Relaxed structures from a DFT study of the reaction SiH4(g) → SiH3* + H* (dissociative adsorption; SiH3 goes to the Ge atom and H to the Si atom) at two neighbouring rebonded atoms at a step's foot (bare Si and bare Ge) on otherwise H-covered Si(001)-2×1 with rebonded SB steps

They can include metastable forms and reference structures, such as a clean host or a free molecule. Learned potentials proposed many of the starting structures, and made any amorphous part.

A slab (GeH94Si204), relaxed in r2SCAN+rVV10 with the first 128 atoms held:
299
Lattice="15.3748 0 0 0 30.7495 0 0 0 25" pbc="T T F"
H 1.922 0.789 6
H 5.766 0.789 6
H 9.609 0.789 6
H 13.453 0.789 6
H 1.922 3.055 6
H 5.766 3.055 6
H 9.609 3.055 6
H 13.453 3.055 6
H 1.922 4.633 6
H 5.766 4.633 6
H 9.609 4.633 6
H 13.453 4.633 6
H 1.922 6.899 6
H 5.766 6.899 6
H 9.609 6.899 6
H 13.453 6.899 6
H 1.922 8.476 6
H 5.766 8.476 6
H 9.609 8.476 6
H 13.453 8.476 6
H 1.922 10.742 6
H 5.766 10.742 6
H 9.609 10.742 6
H 13.453 10.742 6
H 1.922 12.32 6
H 5.766 12.32 6
H 9.609 12.32 6
H 13.453 12.32 6
H 1.922 14.586 6
H 5.766 14.586 6
H 9.609 14.586 6
H 13.453 14.586 6
H 1.922 16.164 6
H 5.766 16.164 6
H 9.609 16.164 6
H 13.453 16.164 6
H 1.922 18.43 6
H 5.766 18.43 6
H 9.609 18.43 6
H 13.453 18.43 6
H 1.922 20.007 6
H 5.766 20.007 6
H 9.609 20.007 6
H 13.453 20.007 6
H 1.922 22.273 6
H 5.766 22.273 6
H 9.609 22.273 6
H 13.453 22.273 6
H 1.922 23.851 6
H 5.766 23.851 6
H 9.609 23.851 6
H 13.453 23.851 6
H 1.922 26.117 6
H 5.766 26.117 6
H 9.609 26.117 6
H 13.453 26.117 6
H 1.922 27.695 6
H 5.766 27.695 6
H 9.609 27.695 6
H 13.453 27.695 6
H 1.922 29.961 6
H 5.766 29.961 6
H 9.609 29.961 6
H 13.453 29.961 6
Si 1.922 1.922 6.968
Si 5.766 1.922 6.968
Si 9.609 1.922 6.968
Si 13.453 1.922 6.968
Si 1.922 5.766 6.968
Si 5.766 5.766 6.968
Si 9.609 5.766 6.968
Si 13.453 5.766 6.968
Si 1.922 9.609 6.968
Si 5.766 9.609 6.968
Si 9.609 9.609 6.968
Si 13.453 9.609 6.968
Si 1.922 13.453 6.968
Si 5.766 13.453 6.968
Si 9.609 13.453 6.968
Si 13.453 13.453 6.968
Si 1.922 17.297 6.968
Si 5.766 17.297 6.968
Si 9.609 17.297 6.968
Si 13.453 17.297 6.968
Si 1.922 21.14 6.968
Si 5.766 21.14 6.968
Si 9.609 21.14 6.968
Si 13.453 21.14 6.968
Si 1.922 24.984 6.968
Si 5.766 24.984 6.968
Si 9.609 24.984 6.968
Si 13.453 24.984 6.968
Si 1.922 28.828 6.968
Si 5.766 28.828 6.968
Si 9.609 28.828 6.968
Si 13.453 28.828 6.968
Si 0 1.922 8.327
Si 3.844 1.922 8.327
Si 7.687 1.922 8.327
Si 11.531 1.922 8.327
Si 0 5.766 8.327
Si 3.844 5.766 8.327
Si 7.687 5.766 8.327
Si 11.531 5.766 8.327
Si 0 9.609 8.327
Si 3.844 9.609 8.327
Si 7.687 9.609 8.327
Si 11.531 9.609 8.327
Si 0 13.453 8.327
Si 3.844 13.453 8.327
Si 7.687 13.453 8.327
Si 11.531 13.453 8.327
Si 0 17.297 8.327
Si 3.844 17.297 8.327
Si 7.687 17.297 8.327
Si 11.531 17.297 8.327
Si 0 21.14 8.327
Si 3.844 21.14 8.327
Si 7.687 21.14 8.327
Si 11.531 21.14 8.327
Si 0 24.984 8.327
Si 3.844 24.984 8.327
Si 7.687 24.984 8.327
Si 11.531 24.984 8.327
Si 0 28.828 8.327
Si 3.844 28.828 8.327
Si 7.687 28.828 8.327
Si 11.531 28.828 8.327
Si -0.002 3.844 9.629
Si 3.841 3.844 9.63
Si 7.688 3.844 9.63
Si 11.532 3.844 9.629
Si 3.855 11.524 9.617
Si 7.687 11.529 9.616
Si 11.565 11.527 9.617
Si 15.338 11.527 9.624
Si 3.863 26.911 9.616
Si 7.668 26.911 9.616
Si 11.551 26.911 9.615
Si 15.355 26.911 9.615
Si 3.864 15.381 9.669
Si 7.666 15.38 9.668
Si 11.56 15.381 9.67
Si 15.345 15.38 9.669
Si 3.875 19.219 9.711
Si 7.655 19.219 9.71
Si 11.565 19.219 9.71
Si 15.341 19.219 9.71
Si 3.868 23.057 9.669
Si 7.662 23.057 9.668
Si 11.556 23.057 9.668
Si 15.35 23.057 9.668
Si 3.836 7.715 9.79
Si 7.692 7.715 9.786
Si 11.543 7.714 9.794
Si 15.365 7.718 9.796
Si 3.844 30.719 9.794
Si 7.686 30.719 9.794
Si 11.534 30.719 9.793
Si 15.372 30.719 9.794
Si 1.92 3.843 10.945
Si 5.765 3.839 10.943
Si 9.61 3.844 10.945
Si 13.452 3.846 10.946
Si 1.913 11.495 10.869
Si 9.626 11.505 10.879
Si 5.776 11.589 10.948
Si 1.921 26.94 10.869
Si 9.609 26.941 10.868
Si 13.444 11.561 10.99
Si 1.917 15.379 10.953
Si 9.612 15.383 10.954
Si 1.921 19.218 11.006
Si 9.61 19.222 11.004
Si 1.921 23.056 10.953
Si 9.609 23.058 10.951
Si 5.765 26.857 10.957
Si 13.453 26.858 10.958
Si 5.766 15.438 11.066
Si 13.452 15.413 11.082
Si 5.765 23.01 11.072
Si 13.453 23.009 11.072
Si 1.918 7.758 11.233
Si 5.765 7.754 11.222
Si 9.61 7.758 11.22
Si 5.765 19.221 11.173
Si 13.454 19.217 11.173
Si 1.921 30.679 11.234
Si 5.764 30.656 11.243
Si 9.61 30.678 11.233
Si 13.453 30.66 11.245
Si 13.455 7.803 11.26
Si 1.907 13.391 12.162
Si 9.661 13.403 12.174
Si 1.921 25.043 12.161
Si 9.609 25.045 12.16
Si 5.752 13.479 12.333
Si 1.918 17.268 12.303
Si 9.614 17.275 12.302
Si 1.921 21.167 12.304
Si 9.61 21.171 12.303
Si 5.765 24.967 12.338
Si 13.453 24.967 12.337
Si 1.919 2.009 12.429
Si 5.762 1.999 12.425
Si 9.613 2.008 12.426
Si 13.452 2.005 12.426
Si 1.918 5.678 12.428
Si 5.762 5.677 12.429
Si 9.612 5.682 12.427
Si 13.453 5.694 12.419
Si 13.424 13.461 12.359
Si 1.91 9.847 12.527
Si 5.731 9.848 12.536
Si 9.76 9.829 12.513
Si 1.921 28.588 12.525
Si 9.609 28.589 12.525
Si 13.378 9.88 12.605
Si 5.763 17.276 12.557
Si 13.451 17.27 12.552
Si 5.765 21.166 12.556
Si 13.453 21.165 12.554
Si 5.765 28.557 12.559
Si 13.453 28.558 12.559
Si 7.769 10.712 13.396
Si 7.76 13.21 13.534
Si 3.843 2.635 13.642
Si 7.686 2.628 13.636
Si 11.533 2.641 13.642
Si 15.371 2.64 13.642
Si 3.84 5.047 13.641
Si 7.688 5.036 13.633
Si 11.537 5.053 13.639
Si 15.367 5.051 13.64
Si 0.048 13.12 13.567
Si 3.772 13.142 13.565
Si 11.469 13.101 13.634
Si 0.062 25.303 13.567
Si 3.781 25.303 13.567
Si 7.75 25.305 13.566
Si 11.469 25.306 13.566
Si 3.81 10.648 13.733
Si 15.372 10.613 13.73
Si 0.023 27.802 13.736
Si 3.819 27.801 13.736
Si 7.711 27.803 13.736
Si 11.507 27.804 13.736
Si 0.112 17.177 13.803
Si 3.725 17.182 13.803
Si 7.805 17.196 13.799
Si 11.418 17.195 13.805
Si 0.114 21.255 13.803
Si 3.727 21.256 13.803
Si 7.803 21.262 13.802
Si 11.416 21.264 13.802
Ge 11.5 10.479 14.177
Si 0.703 15.058 14.896
Si 3.124 15.072 14.903
Si 8.429 15.104 14.915
Si 10.847 15.081 14.891
Si 0.711 23.369 14.9
Si 3.131 23.369 14.9
Si 8.399 23.374 14.9
Si 10.82 23.375 14.9
H 3.845 2.111 15.04
H 7.685 2.111 15.037
H 11.53 2.115 15.04
H 15.373 2.113 15.039
H 7.678 5.542 15.041
H 3.846 5.575 15.039
H 11.53 5.58 15.038
H 15.372 5.576 15.038
H 8.829 7.998 15.004
Si 0.712 19.216 14.979
Si 3.127 19.219 14.98
Si 8.406 19.229 14.982
Si 10.82 19.23 14.978
H 0.053 10.139 15.146
H 3.833 10.144 15.14
H 0.039 28.293 15.146
H 3.804 28.293 15.146
H 7.727 28.295 15.145
H 11.491 28.295 15.145
H 7.88 10.246 15.16
H 6.503 8.358 15.725
Si 7.903 8.827 15.795
H 0.227 15.068 16.312
H 3.614 15.066 16.314
H 7.91 15.074 16.315
H 11.304 15.112 16.314
H 0.227 23.369 16.313
H 3.615 23.369 16.314
H 7.914 23.373 16.313
H 11.304 23.373 16.313
H 0.22 19.219 16.39
H 3.621 19.218 16.39
H 7.908 19.225 16.39
H 11.312 19.23 16.389
H 8.357 9.053 17.184

A slab (GeH94Si204), relaxed in r2SCAN+rVV10 with the first 128 atoms held:
299
Lattice="15.3748 0 0 0 30.7495 0 0 0 25" pbc="T T F"
H 1.922 0.789 6
H 5.766 0.789 6
H 9.609 0.789 6
H 13.453 0.789 6
H 1.922 3.055 6
H 5.766 3.055 6
H 9.609 3.055 6
H 13.453 3.055 6
H 1.922 4.633 6
H 5.766 4.633 6
H 9.609 4.633 6
H 13.453 4.633 6
H 1.922 6.899 6
H 5.766 6.899 6
H 9.609 6.899 6
H 13.453 6.899 6
H 1.922 8.476 6
H 5.766 8.476 6
H 9.609 8.476 6
H 13.453 8.476 6
H 1.922 10.742 6
H 5.766 10.742 6
H 9.609 10.742 6
H 13.453 10.742 6
H 1.922 12.32 6
H 5.766 12.32 6
H 9.609 12.32 6
H 13.453 12.32 6
H 1.922 14.586 6
H 5.766 14.586 6
H 9.609 14.586 6
H 13.453 14.586 6
H 1.922 16.164 6
H 5.766 16.164 6
H 9.609 16.164 6
H 13.453 16.164 6
H 1.922 18.43 6
H 5.766 18.43 6
H 9.609 18.43 6
H 13.453 18.43 6
H 1.922 20.007 6
H 5.766 20.007 6
H 9.609 20.007 6
H 13.453 20.007 6
H 1.922 22.273 6
H 5.766 22.273 6
H 9.609 22.273 6
H 13.453 22.273 6
H 1.922 23.851 6
H 5.766 23.851 6
H 9.609 23.851 6
H 13.453 23.851 6
H 1.922 26.117 6
H 5.766 26.117 6
H 9.609 26.117 6
H 13.453 26.117 6
H 1.922 27.695 6
H 5.766 27.695 6
H 9.609 27.695 6
H 13.453 27.695 6
H 1.922 29.961 6
H 5.766 29.961 6
H 9.609 29.961 6
H 13.453 29.961 6
Si 1.922 1.922 6.968
Si 5.766 1.922 6.968
Si 9.609 1.922 6.968
Si 13.453 1.922 6.968
Si 1.922 5.766 6.968
Si 5.766 5.766 6.968
Si 9.609 5.766 6.968
Si 13.453 5.766 6.968
Si 1.922 9.609 6.968
Si 5.766 9.609 6.968
Si 9.609 9.609 6.968
Si 13.453 9.609 6.968
Si 1.922 13.453 6.968
Si 5.766 13.453 6.968
Si 9.609 13.453 6.968
Si 13.453 13.453 6.968
Si 1.922 17.297 6.968
Si 5.766 17.297 6.968
Si 9.609 17.297 6.968
Si 13.453 17.297 6.968
Si 1.922 21.14 6.968
Si 5.766 21.14 6.968
Si 9.609 21.14 6.968
Si 13.453 21.14 6.968
Si 1.922 24.984 6.968
Si 5.766 24.984 6.968
Si 9.609 24.984 6.968
Si 13.453 24.984 6.968
Si 1.922 28.828 6.968
Si 5.766 28.828 6.968
Si 9.609 28.828 6.968
Si 13.453 28.828 6.968
Si 0 1.922 8.327
Si 3.844 1.922 8.327
Si 7.687 1.922 8.327
Si 11.531 1.922 8.327
Si 0 5.766 8.327
Si 3.844 5.766 8.327
Si 7.687 5.766 8.327
Si 11.531 5.766 8.327
Si 0 9.609 8.327
Si 3.844 9.609 8.327
Si 7.687 9.609 8.327
Si 11.531 9.609 8.327
Si 0 13.453 8.327
Si 3.844 13.453 8.327
Si 7.687 13.453 8.327
Si 11.531 13.453 8.327
Si 0 17.297 8.327
Si 3.844 17.297 8.327
Si 7.687 17.297 8.327
Si 11.531 17.297 8.327
Si 0 21.14 8.327
Si 3.844 21.14 8.327
Si 7.687 21.14 8.327
Si 11.531 21.14 8.327
Si 0 24.984 8.327
Si 3.844 24.984 8.327
Si 7.687 24.984 8.327
Si 11.531 24.984 8.327
Si 0 28.828 8.327
Si 3.844 28.828 8.327
Si 7.687 28.828 8.327
Si 11.531 28.828 8.327
Si 0 3.843 9.63
Si 3.844 3.844 9.63
Si 7.688 3.844 9.63
Si 11.53 3.844 9.63
Si 3.864 11.528 9.613
Si 7.676 11.526 9.624
Si 11.55 11.525 9.621
Si 15.355 11.527 9.616
Si 3.863 26.911 9.615
Si 7.668 26.911 9.615
Si 11.551 26.911 9.615
Si 15.355 26.911 9.615
Si 3.868 15.381 9.668
Si 7.662 15.381 9.669
Si 11.557 15.381 9.669
Si 15.351 15.381 9.668
Si 3.876 19.219 9.71
Si 7.653 19.219 9.71
Si 11.564 19.219 9.71
Si 15.342 19.219 9.71
Si 3.868 23.057 9.668
Si 7.662 23.057 9.668
Si 11.556 23.057 9.668
Si 15.35 23.057 9.669
Si 0.003 7.715 9.79
Si 3.845 7.716 9.792
Si 7.683 7.715 9.791
Si 11.533 7.717 9.794
Si 3.845 30.719 9.794
Si 7.685 30.719 9.794
Si 11.533 30.719 9.794
Si 15.373 30.719 9.794
Si 1.922 3.843 10.944
Si 5.766 3.842 10.944
Si 9.609 3.842 10.946
Si 13.453 3.841 10.944
Si 1.923 11.497 10.866
Si 9.616 11.498 10.894
Si 1.922 26.94 10.869
Si 9.609 26.941 10.868
Si 5.768 11.58 10.956
Si 13.45 11.579 10.963
Si 1.922 15.381 10.953
Si 9.609 15.388 10.953
Si 1.921 19.218 11.006
Si 9.608 19.223 11.005
Si 1.922 23.056 10.953
Si 9.609 23.058 10.952
Si 5.765 26.857 10.957
Si 13.453 26.857 10.957
Si 5.764 15.431 11.072
Si 13.455 15.43 11.073
Si 5.765 23.01 11.072
Si 13.453 23.01 11.072
Si 9.604 7.746 11.229
Si 1.924 7.755 11.233
Si 5.764 7.771 11.24
Si 13.46 7.768 11.236
Si 5.765 19.22 11.173
Si 13.453 19.22 11.174
Si 1.922 30.679 11.234
Si 5.765 30.658 11.244
Si 9.609 30.679 11.234
Si 13.453 30.659 11.245
Si 1.923 13.392 12.16
Si 9.617 13.407 12.17
Si 1.922 25.043 12.161
Si 9.609 25.045 12.161
Si 5.761 13.472 12.335
Si 13.459 13.474 12.342
Si 1.921 17.269 12.304
Si 9.607 17.276 12.304
Si 1.921 21.168 12.304
Si 9.608 21.172 12.303
Si 5.765 24.967 12.338
Si 13.453 24.967 12.338
Si 1.922 2.009 12.428
Si 5.765 2.001 12.425
Si 9.61 2.008 12.429
Si 13.453 2.002 12.427
Si 1.922 5.676 12.428
Si 5.765 5.681 12.427
Si 9.608 5.674 12.434
Si 13.454 5.681 12.426
Si 1.929 9.847 12.52
Si 9.587 9.817 12.528
Si 5.753 9.868 12.549
Si 13.482 9.858 12.543
Si 1.922 28.588 12.525
Si 9.609 28.589 12.525
Si 5.764 17.275 12.555
Si 13.453 17.275 12.556
Si 5.764 21.166 12.555
Si 13.453 21.166 12.556
Si 5.765 28.558 12.559
Si 13.453 28.558 12.559
Si -0.001 2.637 13.642
Si 3.845 2.636 13.641
Si 7.685 2.634 13.641
Si 11.533 2.638 13.642
Si -0.001 5.047 13.642
Si 3.844 5.047 13.642
Si 7.684 5.044 13.644
Si 11.534 5.049 13.644
Si 0.067 13.129 13.568
Si 3.781 13.132 13.568
Si 7.749 13.153 13.561
Si 11.474 13.191 13.576
Si 0.062 25.303 13.567
Si 3.781 25.303 13.567
Si 7.749 25.305 13.566
Si 11.468 25.306 13.567
Si 0.035 10.627 13.729
Si 3.82 10.632 13.734
Si 7.696 10.65 13.673
Si 0.024 27.802 13.736
Si 3.82 27.802 13.736
Si 7.711 27.803 13.736
Si 11.507 27.804 13.736
Ge 11.515 10.617 13.778
Si 0.116 17.18 13.805
Si 3.727 17.181 13.804
Si 7.8 17.189 13.804
Si 11.414 17.201 13.804
Si 0.115 21.256 13.804
Si 3.728 21.257 13.804
Si 7.802 21.262 13.802
Si 11.415 21.265 13.803
Si 0.713 15.065 14.901
Si 3.133 15.067 14.901
Si 8.396 15.081 14.907
Si 10.816 15.102 14.911
Si 0.711 23.37 14.901
Si 3.132 23.37 14.9
Si 8.398 23.374 14.9
Si 10.819 23.376 14.9
H 0 2.11 15.039
H 3.844 2.11 15.039
H 7.685 2.107 15.038
H 11.533 2.111 15.039
H 0 5.574 15.039
H 3.844 5.573 15.04
H 7.681 5.562 15.045
H 11.535 5.574 15.042
H 9.488 7.921 14.963
Si 0.714 19.219 14.981
Si 3.129 19.219 14.981
Si 8.4 19.227 14.981
Si 10.815 19.233 14.981
H 0.046 10.134 15.138
H 3.807 10.139 15.143
H 0.039 28.293 15.146
H 3.804 28.293 15.146
H 7.727 28.295 15.145
H 11.491 28.295 15.145
H 9.576 9.975 16.246
Si 9.241 8.53 16.295
H 0.229 15.066 16.314
H 3.617 15.067 16.314
H 7.906 15.08 16.318
H 11.304 15.1 16.323
H 0.227 23.369 16.314
H 3.616 23.369 16.314
H 7.913 23.372 16.314
H 11.304 23.373 16.313
H 0.221 19.219 16.391
H 3.622 19.219 16.391
H 7.906 19.226 16.391
H 11.309 19.229 16.391
H 7.818 8.347 16.669
H 10.102 7.855 17.298
